Relaxed surfaces of GaMn4S4Se4 (F-43m)

Miller indices refer to the conventional cell with roughly a = 10.1 Å. A slab's termination, or an adsorbate's site, needn't be the most stable one. Unless it was free, the lattice is the bulk crystal's, which may come from another functional.

A (100) slab (3 Ga, 12 Mn, 12 S and 12 Se atoms, net moment 44.9 μB), relaxed in r2SCAN+rVV10:
39
Lattice="7.1222 0 0 0 7.1222 0 0 0 27.026" pbc="T T F"
S 1.891 0 7.047
S 5.231 0 7.047
Se 1.954 3.561 7.197
Se 5.168 3.561 7.197
Mn 3.561 1.686 7.451
Mn 3.561 5.436 7.451
Ga 0 0 8.388
Mn 1.838 3.561 9.698
Mn 5.284 3.561 9.698
S 0 1.891 9.781
S 0 5.231 9.781
Se 3.561 1.776 9.948
Se 3.561 5.347 9.948
Se 1.778 0 12.248
Se 5.344 0 12.248
S 1.644 3.561 12.205
S 5.478 3.561 12.205
Mn 0 1.728 12.276
Mn 0 5.394 12.276
Ga 3.561 3.561 13.513
Mn 1.728 0 14.75
Mn 5.394 0 14.75
S 3.561 1.644 14.821
Se 0 1.778 14.778
Se 0 5.344 14.778
S 3.561 5.478 14.821
Se 1.776 3.561 17.078
Se 5.347 3.561 17.078
S 1.891 0 17.246
S 5.231 0 17.246
Mn 3.561 1.838 17.328
Mn 3.561 5.284 17.328
Ga 0 0 18.638
Mn 1.686 3.561 19.575
Mn 5.436 3.561 19.575
Se 3.561 1.954 19.829
Se 3.561 5.168 19.829
S 0 1.891 19.979
S 0 5.231 19.979

A (311) slab (4 Ga, 16 Mn, 16 S and 16 Se atoms, net moment 60 μB), relaxed in r2SCAN+rVV10 with the first 18 atoms held:
52
Lattice="7.1222 0 0 -3.5611 11.8109 0 0 0 27.1495" pbc="T T F"
Mn 0 10.668 11.647
S 1.891 0.57 12.323
S 5.232 0.57 12.323
Se 0 6.425 12.397
S 3.561 6.509 12.511
Mn -1.723 8.07 13.116
Mn 1.723 8.07 13.116
Mn 3.561 2.182 13.214
Ga 0 0 13.533
Se 1.766 3.762 13.903
Se 5.356 3.762 13.903
S 3.561 9.531 13.936
Se 0 9.672 13.928
Mn 3.561 5.3 14.684
Se 3.561 1.056 15.434
S -1.891 7.012 15.36
S 1.891 7.012 15.36
S 0 1.14 15.548
Mn 0 1.367 7.453
Se 1.832 2.854 7.839
Se 5.29 2.854 7.838
Mn 0 4.312 8.808
S -1.675 6.026 9.175
S 1.675 6.025 9.175
Se 3.56 11.734 9.366
S 3.561 0.129 9.562
Mn 1.787 1.62 10.084
Mn 5.334 1.62 10.084
Mn 0 7.416 10.17
Ga 3.561 5.447 10.415
Se -1.707 9.09 10.799
Se 1.707 9.09 10.799
S 3.561 3.153 10.938
Se 0 3.104 10.997
Mn 1.778 2.698 16.209
Mn 5.344 2.698 16.209
Mn 3.561 8.591 16.249
Ga 0 6.393 16.587
Se -1.792 10.274 16.79
Se 1.792 10.274 16.79
Se 3.561 4.258 16.934
S 0 4.15 17.005
Mn 3.561 11.756 17.759
S 1.684 1.547 18.412
S 5.438 1.546 18.412
Se 3.561 7.519 18.511
Ga 3.561 0.348 18.597
S 0 7.443 18.635
Mn -1.711 9.074 19.007
Mn 1.711 9.074 19.007
Se 3.561 10.445 19.932
S 0 10.418 20.029

A (210) slab (5 Ga, 20 Mn, 20 S and 20 Se atoms, net moment 75 μB), relaxed in r2SCAN+rVV10:
65
Lattice="10.0723 0 0 -5.0362 11.2612 0 0 0 26.8761" pbc="T T F"
S 1.347 8.617 7.273
Se 6.031 8.627 7.402
Mn 3.554 8.716 7.711
S -1.403 10.889 8.297
Se 3.871 10.979 8.477
Mn -3.748 10.765 8.665
Ga -0.054 9.093 8.951
S 1.361 1.789 9.304
Se 6.187 1.741 9.498
S -1.387 7.279 9.49
Se 3.891 7.283 9.644
Mn 6.344 7.606 9.638
Mn 3.721 1.556 9.663
Se 3.918 3.87 10.529
S -1.332 4.043 10.502
Mn 3.826 9.623 10.655
Mn 6.384 3.805 10.806
S 1.324 9.601 10.812
Se -3.749 9.706 10.958
Ga 0.014 2.301 11.113
S 6.399 6.132 11.599
Mn 6.262 0.592 11.747
Mn -1.191 6.199 11.662
Se 1.298 6.22 11.736
S 8.718 0.499 11.808
Se 3.792 0.471 11.925
Mn 3.82 2.788 12.795
S 1.372 2.906 12.91
Se -1.237 8.363 12.926
Mn 1.227 8.393 12.931
S 3.707 8.548 12.905
Se 6.291 2.729 13.034
Ga 5.069 6.757 13.438
Se -3.782 10.785 13.842
Mn 1.227 5.12 13.945
S 3.707 4.966 13.971
Se -1.237 5.15 13.95
S 1.372 10.607 13.966
Mn 3.82 10.725 14.081
Se 8.829 1.782 14.951
Mn 1.225 1.66 15.129
S 3.682 1.753 15.069
Se 1.298 7.294 15.141
Mn -1.191 7.315 15.214
S 6.399 7.382 15.277
Ga 0.014 11.212 15.763
Se 6.324 3.808 15.919
S 1.324 3.912 16.064
Mn -3.689 9.708 16.07
Mn 3.826 3.89 16.221
Se 3.918 9.643 16.347
S -1.332 9.471 16.375
Mn 8.757 0.696 17.214
Mn 6.344 5.908 17.239
Se 3.891 6.231 17.232
Se 1.151 0.511 17.378
S -1.387 6.234 17.387
S 6.397 0.463 17.572
Ga -0.054 4.421 17.925
Mn 6.325 2.749 18.211
Se 3.871 2.535 18.399
S 8.67 2.624 18.579
Mn 3.554 4.798 19.166
Se 6.031 4.886 19.474
S 1.347 4.896 19.604

A (211) slab (5 Ga, 20 Mn, 20 S and 20 Se atoms, net moment 75 μB), relaxed in r2SCAN+rVV10 with the first 33 atoms held:
65
Lattice="7.1222 0 0 0 17.4458 0 0 0 26.5671" pbc="T T F"
S 3.561 3.5 11.186
Se 0 3.641 11.203
Ga 3.561 5.815 11.186
Se 3.561 12.339 11.186
Mn 3.561 16.649 11.186
Mn 0 8.019 11.252
S 0 12.402 11.313
S 1.891 0.772 12.151
S 5.232 0.772 12.151
Se 1.795 9.456 12.206
Se 5.327 9.456 12.206
Mn 1.838 13.835 12.181
Mn 5.285 13.835 12.181
Ga 0 0 13.242
Se 0 6.524 13.242
Mn 0 10.834 13.242
S 0 15.13 13.242
Mn 3.561 2.204 13.308
Se 3.561 15.271 13.259
S 3.561 6.587 13.369
Mn 1.723 8.019 14.237
Mn 5.399 8.019 14.237
S 1.671 12.402 14.207
S 5.452 12.402 14.207
Se 1.766 3.641 14.262
Se 5.356 3.641 14.262
Se 3.561 0.709 15.298
Mn 3.561 5.018 15.298
S 3.561 9.315 15.298
Se 0 9.456 15.315
Ga 3.561 11.631 15.298
S 0 0.772 15.425
Mn 0 13.835 15.364
Mn 0 2.539 7.451
Se 1.831 3.919 8.103
Se 5.291 3.919 8.103
Se 0 0.738 9.044
S 3.561 0.835 9.346
Mn 0 5.197 9.299
Mn 3.561 13.997 9.451
Mn 1.773 2.236 10.085
Mn 5.349 2.236 10.085
S 1.685 6.736 10.06
S 5.437 6.736 10.06
Se 1.686 15.329 10.107
Se 5.436 15.329 10.107
Ga 0 5.392 16.16
S 1.902 6.553 16.207
S 5.221 6.553 16.207
Se 1.776 15.383 16.2
Se 5.347 15.383 16.2
Mn 1.786 2.157 16.352
Mn 5.336 2.157 16.352
S 0 3.477 17.334
Se 3.561 3.598 17.32
Se 0 12.377 17.392
Mn 0 16.663 17.411
S 3.561 12.269 17.514
Mn 1.856 13.805 18.173
Mn 5.266 13.805 18.173
S 1.687 0.674 18.331
S 5.435 0.674 18.331
Ga 3.561 16.895 18.311
Se 0 14.992 19.319
S 3.561 14.943 19.43

A (111) slab (2 Ga, 8 Mn, 8 S and 8 Se atoms, net moment 30 μB), relaxed in r2SCAN+rVV10 with the first 10 atoms held:
26
Lattice="7.1222 0 0 -3.5611 6.168 0 0 0 25.1136" pbc="T T F"
S 1.891 1.092 11.387
S 5.232 1.092 11.387
S 3.561 3.985 11.387
Se 0 4.112 11.449
Ga 0 0 12.158
Mn 3.561 2.056 12.955
Se -1.766 3.093 14.333
Se 1.766 3.093 14.333
Se 0 6.151 14.333
S 0 0 14.474
Mn 0 4.112 7.457
Se 0 1.956 8.479
Se -1.867 5.19 8.479
Se 1.867 5.19 8.479
S 3.561 2.056 8.745
Mn -1.762 3.095 9.936
Mn 1.762 3.095 9.936
Mn 0 6.147 9.936
Mn 1.796 1.037 15.808
Mn 5.326 1.037 15.808
Mn 3.561 4.094 15.808
Ga 0 4.112 16.738
S 0 1.929 17.181
Se 3.561 2.056 17.227
S -1.891 5.204 17.181
S 1.891 5.204 17.181
